Relaxed point defects in Ti8C3N2 (C2/m)

Each is one defect in a periodic cell, named by the atoms that it adds and removes. Nearby atoms may have rearranged, and its site needn't be the most stable one. Unless it was free, the lattice is the bulk crystal's, which may come from another functional.

One interstitial Si atom (C15N10SiTi40), relaxed in r2SCAN with the lattice free:
66
Lattice="7.083 -3.0447 -4.9176 -8.7638 0.0017 -4.9914 5.281 9.1322 0.0235" pbc="T T T"
Ti 1.831 0.029 -8.654
Ti -0.864 -1.591 -8.63
Ti -0.862 1.577 -8.637
Ti 1.754 3.049 -8.579
Ti 4.397 4.625 -8.618
Ti 1.798 6.09 -8.644
C -2.586 -1.534 -7.474
C 2.646 -1.533 -7.467
N 0.017 -0.004 -7.523
C -2.586 1.534 -7.479
C 2.65 1.543 -7.452
N 5.296 3.054 -7.488
C 2.652 4.549 -7.461
N -0.002 6.043 -7.506
N 0.023 3.05 -7.442
N 5.304 6.077 -7.444
Ti 0.879 -1.466 -6.352
Ti -1.71 6.117 -6.38
Ti -1.792 0.001 -6.313
Ti 3.468 0.003 -6.254
Ti 0.873 1.452 -6.327
Ti 6.189 1.593 -6.278
Ti -1.763 3.086 -6.293
Ti 3.57 3.051 -6.344
Ti 6.196 4.518 -6.299
Ti 0.907 4.612 -6.306
Ti 3.516 6.049 -6.264
Ti 8.827 6.084 -6.306
Ti -4.234 1.62 -6.209
Ti 1.047 7.515 -6.182
N -3.472 0 -5
C 1.7 -0.009 -5.019
C 7.031 3.046 -4.967
C -3.491 3.112 -4.995
C 1.785 6.025 -4.968
C 12.242 6.086 -4.929
Ti 2.458 -1.637 -3.813
Ti -5.233 -0.004 -3.755
Ti 5.476 0.001 -3.765
Ti 2.459 1.629 -3.808
Ti -0.005 -0.008 -3.725
Ti -2.729 1.53 -3.736
Ti 5.298 3.044 -3.687
Ti -2.676 4.523 -3.672
Ti 7.876 4.486 -3.656
Ti 0.015 6.062 -3.705
Ti 2.552 7.605 -3.712
Ti -0.089 3.052 -3.634
Ti 2.6 4.631 -3.645
Ti 5.194 6.072 -3.618
Si 3.487 -0.004 -2.551
N -1.812 -0.004 -2.543
C 0.791 1.546 -2.525
N -1.798 3.055 -2.5
N 3.487 3.078 -2.531
C 0.85 4.542 -2.501
C 6.131 4.587 -2.493
N 3.483 6.079 -2.462
C 0.848 7.621 -2.523
C 6.071 7.579 -2.508
Ti -0.944 1.473 -1.38
Ti 1.769 3.014 -1.401
Ti 1.504 -0.007 -1.278
Ti 4.39 4.512 -1.332
Ti 1.679 6.084 -1.32
Ti 4.338 7.648 -1.343
